Relaxed structures: Cmcm YGe3(010) on I4/mmm NbPd3(001)

1 cell of YGe3(010) on 1 of NbPd3(001), with [100] along [100]; the film is strained by +0.3% and −2.5% in the plane and +0.9% along its normal. The learned potential PET-MAD placed the film on the substrate, for up to three pairs of terminations. DFT then relaxed up to 6 Å on each side of the interface, with the rest of the substrate held and the rest of the film rigid, and the same atoms of each slab alone.

The interface (12 Ge, 3 Nb, 9 Pd and 4 Y atoms), relaxed in r2SCAN+rVV10:
28
Lattice="3.8963 0 0 0 3.8963 0 0 0 44.8" pbc="T T F"
Pd 1.95 0.003 7.087
Pd 0.002 1.951 7.088
Nb 0.003 0.004 8.936
Pd 1.947 1.95 8.956
Pd 1.95 0.001 10.963
Pd 0.002 1.949 10.963
Pd 0.002 0.001 12.947
Nb 1.95 1.949 12.915
Pd 1.95 0 14.943
Pd 0.002 1.949 14.947
Nb 0.002 0 16.829
Pd 1.95 1.949 17.155
Ge 1.95 0 18.884
Ge 0.002 1.948 18.886
Y 0.002 0 21.176
Ge 1.95 1.948 22.225
Ge 1.95 0 23.8
Y 0.003 1.947 24.806
Ge 1.95 1.95 27.069
Ge 0.006 3.894 27.096
Ge 1.955 1.945 29.542
Ge 0.002 0.001 29.568
Y 1.951 3.894 31.832
Ge 0.003 1.947 32.834
Ge 0.003 0.001 34.417
Y 1.952 1.946 35.371
Ge 1.975 0.002 37.842
Ge 0.004 1.935 37.831

The slab of I4/mmm NbPd3(001) alone (3 Nb and 9 Pd atoms), relaxed in r2SCAN+rVV10:
12
Lattice="3.8963 0 0 0 3.8963 0 0 0 23.04" pbc="T T F"
Pd 1.95 0.003 6.592
Pd 0.002 1.951 6.593
Nb 0.003 0.004 8.441
Pd 1.947 1.95 8.461
Pd 1.95 0.001 10.468
Pd 0.002 1.949 10.468
Pd 0.002 0 12.445
Nb 1.95 1.948 12.426
Pd 1.95 0 14.466
Pd 0.002 1.948 14.466
Nb 0.002 3.896 16.39
Pd 1.95 1.949 16.462

The strained slab of Cmcm YGe3(010) alone (12 Ge and 4 Y atoms), relaxed in r2SCAN+rVV10:
16
Lattice="3.8963 0 0 0 3.8963 0 0 0 33.6" pbc="T T F"
Ge 1.884 3.89 7.245
Ge 0.173 1.951 7.272
Y 3.883 0 9.736
Ge 1.936 1.948 10.698
Ge 1.948 0 12.278
Y 0.002 1.947 13.284
Ge 1.948 1.95 15.547
Ge 0.005 3.894 15.574
Ge 0.001 0.002 18.046
Ge 1.953 1.945 18.02
Y 1.95 3.894 20.309
Ge 0.002 1.947 21.312
Ge 0.002 0.001 22.895
Y 1.95 1.946 23.849
Ge 1.974 0.002 26.32
Ge 0.003 1.935 26.308

The interface (12 Ge, 3 Nb, 9 Pd and 4 Y atoms), relaxed in r2SCAN+rVV10:
28
Lattice="3.8963 0 0 0 3.8963 0 0 0 44.8" pbc="T T F"
Pd 1.95 0.003 7.261
Pd 0.002 1.951 7.262
Nb 0.003 0.004 9.11
Pd 1.947 1.95 9.129
Pd 1.95 0.001 11.136
Pd 0.002 1.949 11.137
Pd 0.001 0.001 13.121
Nb 1.95 1.949 13.094
Pd 1.95 0.001 15.118
Pd 0.002 1.949 15.117
Nb 0.001 0.001 17.026
Pd 1.951 1.95 17.307
Ge 1.948 0.002 18.988
Ge 0.002 1.948 18.99
Ge 3.894 1.948 21.422
Ge 1.95 3.883 21.431
Y 0.002 0.002 23.674
Ge 1.95 1.952 24.676
Ge 1.949 0.005 26.259
Y 0.002 1.952 27.264
Ge 1.949 1.955 29.528
Ge 0.005 0.002 29.555
Ge 0.001 0.007 32.026
Ge 1.954 1.95 32
Y 1.951 0.003 34.271
Ge 0.002 1.954 35.261
Ge 3.896 0.003 36.953
Y 1.948 1.955 37.554

The strained slab of Cmcm YGe3(010) alone (12 Ge and 4 Y atoms), relaxed in r2SCAN+rVV10:
16
Lattice="3.8963 0 0 0 3.8963 0 0 0 32" pbc="T T F"
Ge 0.02 1.923 6.681
Ge 1.959 3.872 6.674
Ge 0.01 1.924 9.191
Ge 1.967 3.872 9.193
Y 0.016 3.873 11.457
Ge 1.965 1.926 12.46
Ge 1.963 3.876 14.043
Y 0.016 1.926 15.048
Ge 1.963 1.929 17.311
Ge 0.019 3.873 17.338
Ge 1.968 1.924 19.784
Ge 0.015 3.877 19.81
Y 1.965 3.873 22.055
Ge 0.016 1.928 23.045
Ge 0.013 3.874 24.736
Y 1.962 1.929 25.337

The interface (12 Ge, 3 Nb, 9 Pd and 4 Y atoms), relaxed in r2SCAN+rVV10:
28
Lattice="3.8963 0 0 0 3.8963 0 0 0 44.8" pbc="T T F"
Pd 3.894 0.004 7.032
Nb 1.949 1.952 7.091
Pd 1.949 0.001 9.006
Pd 0.002 1.949 9.007
Nb 3.892 0.002 11.045
Pd 1.949 1.95 11.008
Pd 1.946 0.002 13.043
Pd 3.895 1.95 13.037
Nb 1.946 1.95 14.992
Pd 3.894 0.002 15.052
Pd 3.895 1.95 16.961
Pd 1.946 0.002 17.084
Ge 3.895 0.002 18.843
Ge 1.948 1.95 18.93
Y 0 1.95 21.223
Ge 1.948 0.002 22.253
Ge 1.947 1.95 23.825
Y 0.001 0.001 24.83
Ge 1.947 0.003 27.094
Ge 0.003 1.947 27.12
Ge 0 1.951 29.592
Ge 1.952 3.895 29.566
Y 1.949 1.947 31.856
Ge 0.001 0.001 32.859
Ge 0.001 1.951 34.442
Y 1.949 0 35.395
Ge 1.973 1.952 37.866
Ge 0.001 3.885 37.855

The slab of I4/mmm NbPd3(001) alone (3 Nb and 9 Pd atoms), relaxed in r2SCAN+rVV10:
12
Lattice="3.8963 0 0 0 3.8963 0 0 0 23.04" pbc="T T F"
Pd 3.894 0.004 6.591
Nb 1.949 1.952 6.65
Pd 1.949 0.001 8.564
Pd 0.002 1.949 8.566
Nb 3.892 0.002 10.604
Pd 1.949 1.95 10.567
Pd 1.946 0.002 12.553
Pd 3.895 1.95 12.553
Pd 3.894 0.002 14.601
Nb 1.947 1.949 14.581
Pd 1.947 0.001 16.448
Pd 3.895 1.95 16.448
